Relaxed crystal structures

LaInI4 (C2/m), relaxed in r2SCAN+rVV10:
{"group": "C2/m", "cell": {"a": 13.893, "b": 4.687, "c": 8.596, "beta": 102.64}, "sites": [["La", "2a", 0, 0, 0], ["In", "2d", 0, 0.5, 0.5], ["I", "4i", 0.1321, 0, 0.3439], ["I", "4i", 0.371, 0, 0.1088]]}

InAlI4 (I41/a), relaxed in r2SCAN+rVV10:
{"group": "I4_1/a", "origin": 2, "cell": {"a": 7.453, "c": 17.395}, "sites": [["Al", "4a", 0, 0.25, 0.125], ["In", "4b", 0, 0.25, 0.625], ["I", "16f", 0.1462, 0.002, 0.205]]}

SiI2 (P21/m), relaxed in r2SCAN+rVV10:
{"group": "P2_1/m", "cell": {"a": 8.092, "b": 4.093, "c": 7.511, "beta": 109.78}, "sites": [["Si", "2e", 0.0158, 0.25, 0.0867], ["I", "2e", 0.3175, 0.25, 0.3135], ["I", "2e", 0.7968, 0.25, 0.2445]]}

AgBI4 (I-4), relaxed in r2SCAN+rVV10:
{"group": "I-4", "cell": {"a": 6.3, "c": 10.54}, "sites": [["Ag", "2a", 0, 0, 0], ["B", "2c", 0, 0.5, 0.25], ["I", "8g", 0.2317, 0.3146, 0.131]]}

ZnBeI4 (I-4), relaxed in r2SCAN+rVV10:
{"group": "I-4", "cell": {"a": 6.088, "c": 11.057}, "sites": [["Zn", "2a", 0, 0, 0], ["Be", "2c", 0, 0.5, 0.25], ["I", "8g", 0.239, 0.2687, 0.1298]]}

AuBI4 (P-42c), relaxed in r2SCAN+rVV10:
{"group": "P-42c", "cell": {"a": 6.239, "c": 10.743}, "sites": [["Au", "2e", 0, 0, 0], ["B", "2b", 0.5, 0, 0.25], ["I", "8n", 0.3008, 0.2255, 0.1342]]}
